Relaxed structures from a DFT study of B on Si's site in Si2N2O (Cmc21)

They can include metastable forms, forms that only their symmetry keeps from distorting, and reference structures, such as a clean host or a free molecule. Many lattices were held, and may come from another functional. Learned potentials proposed many of the starting structures, and made any amorphous part.

A supercell with the defect (1 B, 64 N, 32 O and 63 Si atoms, net moment 1 μB), relaxed in HSE06:
160
Lattice="4.4423 8.2515 -9.7118 -4.4423 -8.2515 -9.7118 -13.327 -2.7505 0" pbc="T T T"
N -1.964 -0.668 -18.653
Si -11.761 -3.573 -16.998
Si -10.459 -0.828 -16.995
Si -7.31 -0.835 -16.999
Si -1.584 -0.812 -16.979
O -13.335 -3.883 -16.759
O -8.886 -1.152 -16.762
N -6.391 -2.085 -16.25
N -11.389 -2.064 -16.239
N -2.496 -2.074 -16.244
N -6.934 0.673 -16.241
N -1.969 0.686 -16.204
Si -10.469 -4.674 -14.567
Si -7.319 -4.673 -14.565
Si -11.77 -1.912 -14.567
Si -6.015 -1.934 -14.578
Si -2.871 -1.928 -14.579
Si -10.436 0.832 -14.57
Si -7.283 0.831 -14.561
Si -1.612 0.868 -14.517
O -8.894 -4.354 -14.326
O -4.442 -1.621 -14.334
O -8.861 1.152 -14.324
O -0.015 1.155 -14.307
N -10.84 -6.184 -13.812
N -11.396 -3.43 -13.815
N -6.396 -3.434 -13.809
N -2.487 -3.428 -13.811
N -10.817 -0.68 -13.819
N -6.914 -0.682 -13.817
N -1.95 -0.687 -13.824
N -6.334 2.061 -13.814
N -2.512 2.076 -13.693
Si -10.422 -0.811 -12.15
Si -1.596 -0.826 -12.174
B -2.9 2.027 -12.185
Si -10.469 -6.337 -12.141
Si -7.315 -6.329 -12.136
Si -11.748 -3.556 -12.143
Si -6.02 -3.581 -12.137
Si -2.873 -3.576 -12.145
Si -7.26 -0.808 -12.14
Si -5.868 1.927 -12.149
Si -1.574 4.614 -12.144
Si 1.579 4.677 -12.143
O -8.892 -6.628 -11.894
O -4.441 -3.891 -11.901
O -13.349 -3.756 -11.869
O -8.843 -1.083 -11.898
O -4.281 1.675 -11.922
O 0.012 4.352 -11.9
N -15.277 -7.563 -11.385
N -11.366 -7.596 -11.384
N -10.88 -4.833 -11.385
N -6.933 -4.824 -11.377
N -11.318 -2.068 -11.389
N -6.385 -2.079 -11.376
N -2.499 -2.047 -11.385
N -10.826 0.684 -11.391
N -6.81 0.68 -11.384
N -2.066 0.752 -11.426
N -2.468 3.324 -11.432
N -6.354 3.424 -11.396
N 1.958 6.183 -11.382
Si -2.871 3.546 -9.772
Si -16.199 -10.178 -9.715
Si -14.896 -7.43 -9.712
Si -11.747 -7.443 -9.715
Si -6.023 -7.42 -9.705
Si -10.479 -4.675 -9.717
Si -7.323 -4.675 -9.706
Si -11.746 -1.912 -9.735
Si -6.019 -1.934 -9.702
Si -2.869 -1.928 -9.704
Si -10.439 0.832 -9.723
Si -7.269 0.829 -9.73
Si -1.603 0.857 -9.698
Si -6.005 3.58 -9.721
Si -1.577 6.299 -9.722
Si 1.578 6.33 -9.711
O -0.019 1.165 -9.611
O -13.322 -7.119 -9.481
O -4.446 -7.109 -9.473
O -8.903 -4.357 -9.493
O -4.44 -1.622 -9.466
O -8.856 1.126 -9.523
O -4.431 3.899 -9.495
O -0.002 6.624 -9.483
N -15.282 -8.931 -8.956
N -11.373 -8.949 -8.959
N -10.845 -6.184 -8.959
N -11.398 -3.421 -8.965
N -2.478 -3.426 -8.956
N -10.849 -0.669 -8.957
N -6.92 -0.677 -8.953
N -1.956 -0.663 -8.973
N -6.383 2.078 -8.951
N -6.932 4.82 -8.958
N -1.948 4.785 -8.98
N 1.976 4.826 -8.958
N -6.94 -6.177 -8.944
N -6.408 -3.435 -8.939
N -2.515 2.068 -8.942
Si -10.465 -6.33 -7.287
Si -7.316 -6.326 -7.267
Si -11.758 -3.576 -7.288
Si -6.024 -3.591 -7.264
Si -2.867 -3.579 -7.283
Si -10.461 -0.827 -7.287
Si -7.309 -0.831 -7.285
Si -1.583 -0.82 -7.287
Si -6.028 1.927 -7.279
Si -2.887 1.928 -7.27
Si -1.577 4.659 -7.304
Si 1.577 4.671 -7.293
O -13.337 -3.886 -7.063
O -4.44 -3.9 -7.053
O -8.887 -1.149 -7.062
O 0.001 4.346 -7.068
O -8.893 -6.639 -7.05
O -4.455 1.607 -7.025
N -15.263 -7.566 -6.53
N -10.845 -4.822 -6.532
N -6.925 -4.839 -6.49
N -11.383 -2.069 -6.531
N -6.393 -2.075 -6.523
N -2.497 -2.066 -6.534
N -10.833 0.679 -6.528
N -6.944 0.678 -6.526
N -1.957 0.683 -6.528
N -6.404 3.434 -6.525
N -2.497 3.43 -6.523
Si -10.444 -4.674 -4.861
Si -11.756 -1.928 -4.855
Si -2.866 -1.922 -4.856
Si -10.458 0.823 -4.856
Si -7.312 0.817 -4.853
Si -1.577 0.829 -4.854
Si -7.309 -4.703 -4.804
Si -6.014 -1.936 -4.85
O -8.881 -4.325 -4.63
O -4.439 -1.606 -4.618
O -8.886 1.138 -4.61
O -0.003 1.149 -4.623
N -11.381 -3.438 -4.106
N -6.379 -3.44 -4.098
N -2.479 -3.428 -4.104
N -10.839 -0.681 -4.1
N -6.934 -0.689 -4.098
N -1.943 -0.679 -4.099
N -2.5 2.07 -4.097
Si -11.738 -3.593 -2.43
Si -7.309 -0.855 -2.428
Si -10.461 -0.828 -2.429
Si -1.563 -0.828 -2.426
O -13.316 -3.898 -2.184
O -8.889 -1.143 -2.189
N -11.378 -2.074 -1.674
N -6.411 -2.118 -1.675
N -1.952 0.679 -1.668
